Relaxed structures: amorphous Ta82Te18 oxide

A learned potential made each cell by melting and quenching, and DFT then relaxed it at 0 K.

A cell of the glass, with its volume free (O70Ta24Te5), relaxed in r2SCAN+rVV10:
99
Lattice="11.2367 0 0 0 11.2367 0 0 0 11.2367" pbc="T T T"
O 8.595 4.912 0.118
Ta 1.715 3.037 0.602
O 2.08 4.954 0.563
O 10.588 9.272 0.749
O 6.492 3.531 0.783
O 6.144 6.884 0.823
O 1.377 1.121 1.003
Ta 8.384 3.278 1.143
O 6.711 9.813 1.064
O 8.733 7.264 1.396
O 3.821 2.898 1.628
Te 2.099 10.797 1.745
O 1.234 7.671 1.805
Te 6.524 8.243 2.246
O 9.887 3.715 2.291
Te 9.887 8.43 2.311
O 4.782 8.873 2.544
O 3.524 0.388 2.58
O 7.733 2.279 2.705
O 1.566 3.201 2.691
O 8.606 9.686 2.878
O 0.84 10.692 3.126
O 0.274 5.602 3.408
Ta 3.486 2.223 3.519
Ta 1.551 7.054 3.578
Ta 0.023 3.708 3.673
O 5.469 6.763 3.789
O 5.307 1.764 3.956
O 2.941 5.879 4.147
O 2.824 8.483 4.059
O 10.816 1.918 4.241
O 6.182 4.332 4.298
Ta 6.992 2.539 4.409
O 6.615 9.191 4.468
O 2.201 1.45 4.626
Ta 4.628 8.567 4.551
O 3.796 3.637 4.776
O 0.386 7.83 4.811
O 10.1 10.568 4.75
Ta 0.439 0.36 4.885
O 8.568 3.743 4.913
Ta 4.654 5.421 4.913
Te 8.207 5.615 4.989
Ta 8.357 9.849 4.962
O 7.747 0.886 5.349
O 9.075 8.2 5.32
O 0.667 3.95 5.507
O 4.556 10.177 5.478
O 1.841 10.447 5.7
O 9.799 5.749 5.947
O 4.633 7.231 6.032
O 7.052 5.876 6.45
O 6.419 2.707 6.504
Ta 10.723 7.446 6.495
O 11.134 0.522 6.803
Ta 3.287 10.854 6.771
O 4.348 1.183 6.895
O 4.747 4.924 6.883
O 8.186 10.281 6.927
O 0.813 6.21 7.08
Te 7.301 0.967 7.28
O 2.647 3.214 7.304
Ta 1.085 4.319 7.313
O 0.321 8.983 7.296
Ta 4.554 3.015 7.363
Ta 5.75 6.669 7.777
O 9.322 7.706 7.81
O 6.602 8.268 7.823
O 3.742 9.328 7.84
O 2.15 0.131 8.24
O 8.748 1.797 8.165
O 10.891 3.536 8.223
Ta 0.378 10.634 8.235
Ta 8.357 9.105 8.626
O 4.107 6.894 8.891
O 2.032 4.99 8.975
O 5.142 2.868 9.085
O 9.917 10.02 9.069
O 6.726 5.955 9.306
O 7.119 10.581 9.422
Ta 10.17 2.33 9.546
O 11.175 0.866 9.574
Ta 3.562 8.867 9.647
O 1.476 9.356 9.768
O 8.196 8.074 10.228
O 5.367 8.69 10.215
Ta 3.036 5.693 10.315
O 11.189 6.842 10.395
O 2.969 2.634 10.538
O 3.853 10.512 10.581
O 4.607 4.819 10.711
Ta 5.855 10.491 10.799
O 0.092 3.181 10.879
Ta 7.585 6.468 10.939
O 2.74 7.548 10.935
O 8.885 2.113 11.027
O 5.595 1.138 11.141
Ta 4.885 2.902 11.181
Ta 0.765 8.176 11.153

A cell of the glass, with its volume free (O72Ta24Te6), relaxed in r2SCAN+rVV10:
102
Lattice="11.363 0 0 0 11.363 0 0 0 11.363" pbc="T T T"
O 11.216 2.439 0.257
O 7.223 6.551 0.383
O 2.541 0.394 0.536
Ta 1.025 3.976 0.593
O 0.52 7.303 0.565
O 7.794 9.793 0.596
O 5.085 4.994 0.699
Ta 8.418 7.944 1.065
O 8.329 1.297 1.361
O 4.459 7.606 1.496
Te 4.688 9.502 1.583
Ta 10.165 1.257 1.68
Ta 5.925 6.354 1.748
O 10.138 8.902 1.748
O 1.942 2.666 1.88
O 9.414 6.491 1.919
O 0.463 0.078 1.951
O 0.695 5.098 2.087
Ta 2.233 0.951 2.341
Ta 11.214 6.786 2.307
O 2.945 9.731 2.298
O 6.969 7.972 2.413
O 10.479 2.816 2.743
O 4.073 0.822 2.832
O 0.91 8.273 3.029
O 9.725 0.051 3.148
Ta 10.935 9.936 3.143
O 6.21 2.611 3.264
O 6.234 5.439 3.365
O 6.458 11.076 3.683
O 4.676 8.973 3.877
Ta 2.616 8.697 4.054
O 1.497 1.5 4.179
O 10.822 6.37 4.212
O 2.741 6.813 4.198
O 1.24 10.256 4.248
Te 5.359 1.263 4.256
O 8.65 4.121 4.254
O 10.027 8.993 4.446
Te 10.342 3.526 4.499
Ta 6.542 4.066 4.714
Te 6.304 9.44 4.83
O 10.02 1.83 5.356
O 4.915 3.812 5.353
O 7.188 2.135 5.502
Te 1.285 0.489 5.747
Te 1.937 5.689 5.688
Ta 10.34 7.541 5.732
O 3.103 0.022 5.799
O 8.428 7.301 5.799
O 2.846 8.94 5.879
O 5.464 10.688 5.955
O 0.933 7.21 6.148
O 7.197 5.025 6.376
O 5.263 8.31 6.505
Ta 8.531 1.474 6.593
O 8.293 10.933 6.593
O 3.485 5.988 6.725
O 1.806 2.04 6.869
O 10.465 9.069 6.919
O 10.041 6.056 7.141
Ta 3.948 10.027 7.068
O 8.911 3.19 7.407
O 1.106 4.936 7.522
Ta 7.981 6.371 7.451
O 4.657 1.306 7.578
Ta 4.532 7.105 7.827
Ta 9.152 9.869 8.068
O 10.007 0.715 8.173
O 7.133 1.743 8.153
O 8.237 8.27 8.182
Ta 2.982 1.774 8.343
O 6.292 6.583 8.328
O 2.69 10.929 8.303
O 3.51 8.533 8.407
O 5.373 10.239 8.514
Ta 11.061 5.173 8.648
O 10.987 3.21 8.907
O 3.433 3.457 8.942
Ta 5.824 0.564 9.04
Ta 7.89 3.406 9.034
O 8.729 5.183 8.996
O 0.221 7.029 9.075
O 7.806 10.924 9.336
O 10.34 9.749 9.518
O 1.353 1.146 9.587
O 4.084 6.126 9.555
Ta 10.837 1.536 9.679
O 6.103 3.8 9.676
O 4.045 0.93 9.906
O 8.806 2.33 10.2
Ta 4.397 4.521 10.321
Ta 11.212 8.235 10.407
Ta 2.713 10.736 10.353
O 0.17 4.932 10.585
O 1.302 9.561 10.566
O 9.409 7.725 10.804
O 6.314 0.851 10.918
O 4.087 9.657 11.111
Ta 8.021 0.102 11.192
O 10.047 0.325 11.175
O 2.727 4.163 11.267

A cell of the glass, with its volume free (O70Ta24Te5), relaxed in r2SCAN+rVV10:
99
Lattice="11.2094 0 0 0 11.2094 0 0 0 11.2094" pbc="T T T"
Te 0.125 1.701 0.045
Ta 7.072 9.925 0.219
O 1.954 1.652 0.385
Ta 4.999 4.917 0.366
O 5.083 10.086 0.444
O 6.619 3.711 0.733
O 0.135 11.124 0.945
O 10.392 4.215 0.952
O 3.797 3.39 1.094
O 6.194 1.134 1.178
O 8.303 10.856 1.191
Te 4.387 0.423 1.283
Ta 8.464 4.094 1.357
O 8.676 2.233 1.58
O 6.894 8.549 1.657
O 4.579 5.691 2.027
O 2.314 9.961 2.366
Te 1.819 4.74 2.503
Ta 0.444 10.607 2.738
Ta 8.192 0.879 2.901
O 8.457 4.724 3.041
O 0.457 5.946 3.119
O 1.645 3.045 3.233
O 9.899 0.28 3.276
O 0.075 8.871 3.326
O 4.927 10.369 3.252
O 9.167 7.685 3.403
Ta 7.454 8.275 3.402
O 7.542 10.326 3.538
O 3.955 7.61 3.644
O 6.572 6.612 3.79
Ta 3.41 9.327 3.808
O 1.19 0.649 3.894
Ta 4.917 5.758 3.926
O 6.286 1.2 3.954
O 5.556 3.957 4.039
O 2.906 5.187 3.994
O 8.207 2.4 4.287
O 10.684 3.076 4.427
Ta 10.89 7.253 4.382
Ta 9.165 4.07 4.92
O 9.82 5.835 5.041
Ta 6.107 10.685 4.98
Ta 1.067 2.19 5.052
O 6.693 8.785 5.146
O 2.011 9.449 5.107
Ta 6.289 2.719 5.33
O 1.289 6.773 5.506
O 4.365 9.863 5.594
O 4.344 5.951 5.797
O 1.696 3.841 5.934
O 7.43 4.281 5.894
O 2.661 1.407 5.968
O 10.322 8.179 6.028
Ta 2.496 5.51 6.078
O 7.671 10.97 6.132
O 5.516 0.875 6.261
O 11.171 1.338 6.437
O 4.77 3.202 6.445
O 9.75 3.77 6.749
Ta 2.739 9.801 6.885
O 7.352 2.238 7.033
Te 6.134 8.022 7.289
Ta 3.911 1.729 7.384
O 1.023 10.306 7.503
O 3.2 8.189 7.648
O 8.021 7.71 7.742
Ta 10.771 0.277 7.942
Ta 7.07 0.396 7.868
Ta 10.064 8.008 7.873
O 6.203 9.803 7.908
O 3.626 11.091 7.923
Ta 8.322 3.65 7.978
O 2.35 5.601 8.013
O 8.959 0.805 8.215
O 0.679 7.668 8.306
O 7.474 5.207 8.523
O 9.94 9.729 8.459
O 5.585 1.514 8.62
O 2.909 2.585 8.713
O 5.853 7.353 9.029
O 9.917 3.846 9.208
O 9.662 6.621 9.268
Te 2.216 7.001 9.273
O 0.333 0.969 9.5
O 7.727 2.704 9.653
Ta 7.598 6.73 9.778
O 7.006 0.117 9.989
O 5.023 3.534 10.047
Ta 10.57 5.069 10.419
O 0.84 6.256 10.448
O 7.907 8.557 10.414
Ta 6.2 2.042 10.505
O 1.006 3.64 10.487
Ta 2.932 3.131 10.574
O 3.331 5.182 10.579
O 4.244 1.298 10.761
O 8.669 5.539 11.14
O 6.271 6.221 11.086
